Relaxed point defects in PdS (P42/m)

Each is one defect in a periodic cell, named by the atoms that it adds and removes. Nearby atoms may have rearranged, and its site needn't be the most stable one. Unless it was free, the lattice is the bulk crystal's, which may come from another functional.

Os in place of one Pd atom (OsPd31S32, atomic moments summing to 1.9 μB), loosely relaxed in r2SCAN:
64
Lattice="6.4741 6.4741 -6.6358 6.4741 -6.4741 -6.6358 -6.4741 6.4741 -6.6358" pbc="T T T"
Os 6.467 6.475 -18.242
Pd 8.162 3.444 -16.596
S 1.99 5.226 -15.08
S 4.471 7.73 -15.089
Pd 6.472 6.474 -15.043
S 7.713 1.996 -14.799
S 5.22 4.483 -14.818
Pd 3.026 1.686 -13.272
Pd 9.496 1.689 -13.276
Pd 0.007 3.237 -13.269
Pd 6.469 3.248 -13.287
Pd 3.447 4.827 -13.283
Pd 3.03 8.143 -13.273
S 7.709 2.002 -11.759
S -1.255 4.484 -11.759
S 5.222 4.488 -11.767
S 1.248 8.465 -11.759
S 1.232 1.98 -11.731
S -1.24 10.968 -11.733
Pd 6.469 0 -11.61
Pd -0.003 6.474 -11.613
Pd 6.47 6.475 -11.621
S 8.463 -1.254 -11.479
S 1.982 -1.245 -11.496
S 10.958 1.249 -11.498
S 4.478 1.255 -11.478
S 1.999 5.233 -11.477
S 4.482 7.725 -11.469
Pd 8.146 -3.036 -9.962
Pd 3.243 -0.008 -9.964
Pd 9.705 0.006 -9.964
Pd -1.692 3.03 -9.96
Pd 4.8 3.036 -9.962
Pd 8.13 3.446 -9.951
Pd 1.682 3.45 -9.958
Pd -1.686 9.497 -9.958
Pd 3.242 6.477 -9.948
S 2 -1.254 -8.455
S 4.481 1.249 -8.443
S -4.48 5.217 -8.419
S 1.998 5.228 -8.431
S -2.001 7.72 -8.43
S 4.478 7.73 -8.418
Pd 6.472 0 -8.291
Pd -0.002 6.473 -8.29
S 5.23 -1.993 -8.151
S 1.253 1.99 -8.181
S 7.716 1.992 -8.152
S -1.242 4.478 -8.162
Pd 6.473 6.473 -8.239
S 7.727 -4.477 -8.146
S 5.219 4.477 -8.147
Pd -0.001 3.226 -6.651
Pd 3.439 -1.665 -6.637
Pd 3.024 1.65 -6.646
Pd 6.464 3.237 -6.634
Pd -3.025 4.792 -6.638
Pd 3.445 4.79 -6.635
S 1.245 1.987 -5.13
S -1.241 4.471 -5.123
S 1.984 -1.25 -4.834
S 4.469 1.241 -4.84
Pd 3.227 -0.003 -3.312
Pd -1.659 3.028 -3.313

Os in place of one Pd atom (OsPd31S32, charge +2, atomic moments summing to 1.9 μB), loosely relaxed in r2SCAN:
64
Lattice="6.4741 6.4741 -6.6358 6.4741 -6.4741 -6.6358 -6.4741 6.4741 -6.6358" pbc="T T T"
Pd 8.096 3.477 -16.61
Pd 3.237 6.452 -16.582
S 1.989 5.198 -15.068
S 4.471 7.719 -15.054
S 7.72 2.013 -14.82
S 5.233 4.498 -14.786
Pd 3.076 1.7 -13.291
Pd 9.484 1.674 -13.292
Pd 6.474 3.24 -13.284
Pd 3.443 4.792 -13.28
Pd 3.021 8.131 -13.274
Os -0.086 0.205 -12
S 7.715 1.99 -11.767
S 5.224 4.476 -11.76
S 1.241 8.458 -11.757
S -1.16 11.026 -11.798
S 1.356 1.943 -11.728
S -1.257 4.445 -11.75
Pd 6.481 -0.009 -11.614
Pd -0.007 6.457 -11.624
Pd 6.47 6.472 -11.621
S 8.477 -1.263 -11.476
S 1.907 -1.18 -11.513
S 4.505 1.245 -11.482
S 10.906 1.265 -11.459
S 1.976 5.198 -11.495
S 4.471 7.717 -11.482
Pd 8.134 -3.041 -9.966
Pd 3.214 0.017 -9.976
Pd 4.809 3.017 -9.966
Pd 8.143 3.434 -9.964
Pd 3.23 6.45 -9.973
Pd -1.641 9.558 -9.975
Pd -1.691 3.033 -9.932
Pd 1.671 3.422 -9.946
S -4.467 5.218 -8.45
S 1.987 5.215 -8.451
S 4.452 7.713 -8.457
S -1.971 7.76 -8.481
S 1.99 -1.235 -8.445
S 4.482 1.23 -8.447
Pd -0.002 0.016 -8.266
Pd 6.475 -0.033 -8.29
Pd -0.003 6.485 -8.327
S 7.752 -4.513 -8.184
S 7.716 1.964 -8.17
S 5.225 4.453 -8.17
Pd 6.468 6.457 -8.248
S 5.244 -2.039 -8.132
S 1.242 2.008 -8.131
S -1.262 4.495 -8.141
Pd 6.486 3.226 -6.653
Pd 6.445 -3.401 -6.61
Pd 3.448 -1.692 -6.638
Pd 3.032 1.686 -6.643
Pd -0.014 3.253 -6.628
Pd -3.052 4.839 -6.643
Pd 3.471 4.807 -6.646
S 1.241 1.996 -5.13
S -1.273 4.49 -5.108
S 4.491 1.27 -4.853
S 1.992 -1.251 -4.842
Pd 3.239 0.02 -3.336
Pd -1.67 3.014 -3.321

Os in place of one Pd atom (OsPd31S32, charge +4), relaxed in r2SCAN:
64
Lattice="6.4741 6.4741 -6.6358 6.4741 -6.4741 -6.6358 -6.4741 6.4741 -6.6358" pbc="T T T"
Pd 8.069 3.494 -16.587
Pd 3.256 6.432 -16.569
S 1.99 5.188 -15.065
S 4.471 7.713 -15.021
S 7.761 2.008 -14.792
S 5.253 4.486 -14.757
Pd 3.058 1.724 -13.302
Pd 9.572 1.66 -13.282
Pd 6.519 3.234 -13.26
Pd 3.445 4.758 -13.272
Pd 3.01 8.13 -13.264
Os -0.102 0.22 -12.182
S 1.314 1.954 -11.76
S 7.769 1.97 -11.755
S 5.233 4.462 -11.752
S -1.141 11.036 -11.835
S -1.26 4.441 -11.744
S 1.233 8.465 -11.741
Pd 6.487 -0.012 -11.62
Pd -0.009 6.458 -11.627
Pd 6.473 6.47 -11.594
S 8.491 -1.265 -11.487
S 1.816 -1.118 -11.477
S 4.498 1.244 -11.5
S 1.965 5.182 -11.497
S 4.465 7.716 -11.482
S 10.981 1.207 -11.376
Pd 8.125 -3.033 -9.975
Pd 3.178 0.041 -9.983
Pd 4.813 2.998 -9.975
Pd 8.162 3.426 -9.965
Pd 3.225 6.433 -9.984
Pd -1.632 9.58 -9.971
Pd -1.669 3.026 -9.913
Pd 1.654 3.409 -9.945
S 4.477 1.222 -8.455
S -4.454 5.212 -8.471
S 1.985 5.204 -8.452
S 4.443 7.709 -8.488
S -1.96 7.779 -8.48
S 1.987 -1.217 -8.426
Pd 6.473 -0.041 -8.291
Pd 6.468 6.445 -8.325
Pd 0.005 6.489 -8.297
S 7.74 -4.503 -8.213
Pd -0.003 0.017 -8.219
S 7.719 1.951 -8.177
S 5.237 4.434 -8.198
S 5.23 -2.031 -8.143
S 1.229 2.019 -8.106
S -1.286 4.512 -8.118
Pd 6.5 3.224 -6.665
Pd 3.491 4.797 -6.66
Pd 6.42 -3.404 -6.628
Pd 3.448 -1.685 -6.637
Pd 3.032 1.696 -6.641
Pd -0.037 3.272 -6.609
Pd -3.113 4.837 -6.634
S 1.238 2.004 -5.128
S -1.312 4.508 -5.094
S 2.006 -1.249 -4.833
S 4.499 1.288 -4.849
Pd 3.249 0.035 -3.334
Pd -1.687 3.02 -3.325

Os in place of one Pd atom (OsPd31S32, charge -1, atomic moments summing to 0.9 μB), loosely relaxed in r2SCAN:
64
Lattice="6.4741 6.4741 -6.6358 6.4741 -6.4741 -6.6358 -6.4741 6.4741 -6.6358" pbc="T T T"
Os 6.473 6.473 -18.239
Pd 8.164 3.442 -16.613
S 1.989 5.226 -15.074
S 4.478 7.734 -15.093
S 7.717 1.995 -14.805
S 5.221 4.482 -14.822
Pd 3.03 1.69 -13.252
Pd 9.497 1.681 -13.269
Pd 0.008 3.245 -13.274
Pd 6.47 3.247 -13.287
Pd 3.449 4.823 -13.283
Pd 3.029 8.135 -13.279
S 7.708 2.004 -11.758
S -1.257 4.484 -11.766
S 5.222 4.488 -11.761
S 1.25 8.465 -11.767
S 1.222 1.974 -11.746
S -1.228 10.976 -11.745
Pd 6.47 0.001 -11.609
Pd -0.004 6.475 -11.625
Pd 6.471 6.475 -11.618
S 8.461 -1.253 -11.472
S 1.975 -1.236 -11.494
S 10.969 1.236 -11.494
S 4.481 1.255 -11.472
S 1.999 5.235 -11.479
S 4.485 7.725 -11.476
Pd 8.129 -3.029 -9.954
Pd 3.245 -0.007 -9.963
Pd 9.699 0.009 -9.961
Pd -1.694 3.032 -9.976
Pd 4.812 3.03 -9.954
Pd 1.68 3.448 -9.967
Pd 8.127 3.451 -9.952
Pd -1.684 9.5 -9.967
Pd 3.244 6.478 -9.948
S 1.995 -1.26 -8.459
Pd 0 0 -8.399
S 4.482 1.249 -8.437
S -4.482 5.219 -8.415
S 1.994 5.229 -8.428
S -1.996 7.719 -8.426
S 4.481 7.73 -8.413
Pd 6.473 0.001 -8.289
Pd 0 6.474 -8.291
S 5.223 -1.988 -8.159
S 1.251 1.992 -8.185
S 7.723 1.99 -8.159
S -1.245 4.48 -8.17
S 7.737 -4.48 -8.142
S 5.208 4.482 -8.143
Pd -0.001 3.228 -6.652
Pd 3.439 -1.663 -6.643
Pd 3.02 1.65 -6.647
Pd 6.461 3.231 -6.639
Pd -3.027 4.79 -6.633
Pd 3.439 4.783 -6.615
S 1.245 1.988 -5.125
S -1.241 4.471 -5.122
S 1.983 -1.249 -4.841
S 4.468 1.24 -4.842
Pd 3.224 -0.002 -3.313
Pd -1.66 3.025 -3.315
Pd 0 0 -1.572

Os in place of one Pd atom (OsPd31S32, charge +1, atomic moments summing to 0.9 μB), loosely relaxed in r2SCAN:
64
Lattice="6.4741 6.4741 -6.6358 6.4741 -6.4741 -6.6358 -6.4741 6.4741 -6.6358" pbc="T T T"
Pd 8.108 3.466 -16.624
S 1.992 5.21 -15.077
S 4.466 7.719 -15.074
S 7.693 2.014 -14.834
S 5.223 4.502 -14.812
Pd 3.068 1.716 -13.288
Pd 9.459 1.706 -13.301
Pd 6.459 3.254 -13.296
Pd 3.444 4.809 -13.286
Pd 3.023 8.134 -13.278
Pd -0.015 3.098 -13.248
Os -0.049 0.2 -11.798
S 7.692 2.001 -11.775
S -1.256 4.444 -11.756
S 5.221 4.486 -11.765
S 1.241 8.456 -11.765
S -1.168 11.025 -11.759
S 1.357 1.949 -11.702
Pd 6.476 -0.01 -11.603
Pd -0.006 6.454 -11.613
Pd 6.47 6.475 -11.632
S 8.471 -1.264 -11.477
S 1.94 -1.199 -11.535
S 4.502 1.249 -11.48
S 10.889 1.258 -11.533
S 1.99 5.21 -11.491
S 4.477 7.721 -11.482
Pd 8.132 -3.04 -9.965
Pd 3.235 -0.006 -9.978
Pd 9.701 0.001 -9.961
Pd -1.717 3.014 -9.951
Pd 4.816 3.025 -9.961
Pd 8.122 3.442 -9.965
Pd 3.236 6.465 -9.964
Pd -1.655 9.538 -9.978
Pd 1.705 3.432 -9.944
S 1.992 -1.247 -8.466
S -1.987 7.741 -8.474
S 4.485 1.23 -8.447
S -4.475 5.22 -8.436
S 1.997 5.225 -8.441
S 4.459 7.723 -8.437
Pd -0.001 0.015 -8.334
Pd 6.479 -0.024 -8.274
Pd -0.009 6.477 -8.32
S 7.749 -4.506 -8.168
S 1.256 2.001 -8.152
S 7.711 1.978 -8.164
S -1.252 4.475 -8.162
S 5.222 4.468 -8.151
Pd 6.472 6.469 -8.216
S 5.251 -2.035 -8.134
Pd 3.448 -1.7 -6.645
Pd 3.031 1.665 -6.647
Pd -0.002 3.24 -6.645
Pd 6.476 3.238 -6.644
Pd -3.04 4.797 -6.648
Pd 3.46 4.781 -6.636
S 1.244 1.992 -5.135
S -1.257 4.476 -5.122
S 4.485 1.255 -4.852
S 1.987 -1.253 -4.849
Pd 3.232 0.008 -3.335
Pd -1.657 3.015 -3.321

Os in place of one Pd atom (OsPd31S32, charge +3, atomic moments summing to 0.9 μB), loosely relaxed in r2SCAN:
64
Lattice="6.4741 6.4741 -6.6358 6.4741 -6.4741 -6.6358 -6.4741 6.4741 -6.6358" pbc="T T T"
Pd 8.075 3.5 -16.6
Pd 3.244 6.436 -16.558
S 1.982 5.183 -15.062
S 4.47 7.721 -15.021
S 7.769 2.012 -14.802
S 5.244 4.488 -14.764
Pd 9.575 1.648 -13.289
Pd 3.059 1.671 -13.308
Pd 6.515 3.233 -13.274
Pd 3.44 4.767 -13.277
Pd 3.009 8.131 -13.267
Os -0.171 0.21 -12.17
S 1.304 1.928 -11.774
S 7.763 1.976 -11.764
S -1.258 4.443 -11.756
S 5.232 4.463 -11.766
S -1.157 11.027 -11.822
S 1.232 8.465 -11.748
Pd 6.488 -0.004 -11.605
Pd -0.009 6.456 -11.619
Pd 6.47 6.471 -11.62
S 8.489 -1.259 -11.483
S 1.829 -1.13 -11.51
S 4.496 1.244 -11.5
S 1.965 5.177 -11.501
S 4.464 7.716 -11.489
S 10.954 1.241 -11.353
Pd 8.132 -3.041 -9.979
Pd 3.174 0.043 -9.987
Pd 4.804 3.007 -9.981
Pd 1.623 3.398 -9.958
Pd 8.158 3.432 -9.97
Pd 3.222 6.435 -9.991
Pd -1.635 9.574 -9.974
Pd -1.681 3.047 -9.91
S 4.477 1.223 -8.462
S -4.458 5.219 -8.476
S 1.986 5.195 -8.465
S 4.449 7.707 -8.5
S -1.953 7.774 -8.482
S 1.983 -1.215 -8.438
Pd 6.475 -0.037 -8.282
Pd 6.472 6.446 -8.326
Pd 0.017 6.494 -8.298
S 7.745 -4.515 -8.212
Pd -0.007 0.015 -8.243
S 7.719 1.961 -8.176
S 5.238 4.441 -8.2
S 5.228 -2.029 -8.15
S 1.224 2.013 -8.115
S -1.279 4.525 -8.123
Pd 6.49 3.226 -6.664
Pd 3.497 4.833 -6.662
Pd 6.422 -3.404 -6.639
Pd 3.448 -1.668 -6.643
Pd 3.033 1.701 -6.648
Pd -0.034 3.275 -6.618
Pd -3.096 4.874 -6.636
S 1.236 2.003 -5.138
S -1.298 4.515 -5.099
S 4.496 1.283 -4.856
S 2.003 -1.244 -4.841
Pd 3.252 0.032 -3.34
Pd -1.683 3.021 -3.333
